Relaxed point defects in Nd28O41C2 (P-3)

Each is one defect in a periodic cell, named by the atoms that it adds and removes. Nearby atoms may have rearranged, and its site needn't be the most stable one. Unless it was free, the lattice is the bulk crystal's, which may come from another functional.

One Nd vacancy (C2Nd27O41, net moment 1 μB), relaxed in r2SCAN:
70
Lattice="5.1127 8.8554 0 5.1127 -8.8554 0 0 17.7109 -12.2117" pbc="T T T"
O 3.414 16.627 -12.113
O 6.647 18.914 -12.125
C 5.144 9.133 -11.962
Nd 4.416 18.579 -10.851
Nd 2.329 12.151 -10.779
C 5.305 9.698 -10.698
Nd 8.73 13.335 -10.704
Nd 5.096 14.618 -10.697
Nd 1.44 15.891 -10.704
Nd 7.929 17.102 -10.735
O 4.257 10.299 -10.098
O 9.457 15.481 -10.105
O 5.761 16.795 -10.114
O 5.237 20.633 -10.102
O 6.418 9.51 -10.003
O 6.594 13.114 -9.989
O 2.887 14.252 -10.05
O 4.193 18.508 -8.506
O 2.872 8.402 -8.394
O 2.356 12.042 -8.423
O 6.595 7.163 -8.348
O 8.816 13.386 -8.307
O 5.056 14.741 -8.284
Nd 5.161 2.857 -7.701
Nd 4.365 6.68 -7.689
Nd 6.6 13.11 -7.697
Nd 2.884 14.243 -7.651
Nd 5.76 16.854 -7.719
Nd 7.268 9.227 -7.532
Nd 3.647 10.401 -7.53
O 5.833 10.981 -7.23
O 1.442 10.045 -6.252
O 5.895 4.961 -6.206
O 2.215 6.294 -6.234
O 8.75 7.679 -6.16
O 4.988 8.52 -6.133
O 8.388 11.36 -6.086
O 4.151 12.899 -6.011
Nd 3.671 4.557 -4.651
Nd 5.851 11.032 -4.72
Nd 4.419 0.864 -4.627
Nd 7.327 3.451 -4.608
Nd 6.526 7.218 -4.568
Nd 2.962 8.356 -4.629
Nd 5.056 14.764 -4.63
O 3.676 10.527 -4.099
O 5.893 -0.862 -3.987
O 1.448 4.24 -4.023
O 7.291 9.342 -4.045
O 5.154 2.956 -3.921
O 7.982 5.567 -3.9
O 4.372 6.657 -3.925
O 5.111 -2.916 -2.192
O 8.102 -0.399 -2.191
O 4.441 0.811 -2.213
O 0.736 2.17 -2.236
O 7.342 3.39 -2.223
O 3.608 4.605 -2.196
O 6.506 7.294 -2.163
Nd 5.916 -0.847 -1.614
Nd 8.814 1.758 -1.611
Nd 5.122 2.968 -1.567
Nd 4.366 6.675 -1.564
Nd 2.235 0.525 -1.545
Nd 1.413 4.229 -1.524
Nd 7.994 5.522 -1.533
O 4.18 -4.852 -0.131
O 3.245 2.482 -0.107
O 5.91 5.083 -0.062
O 7.286 -2.521 -0.045
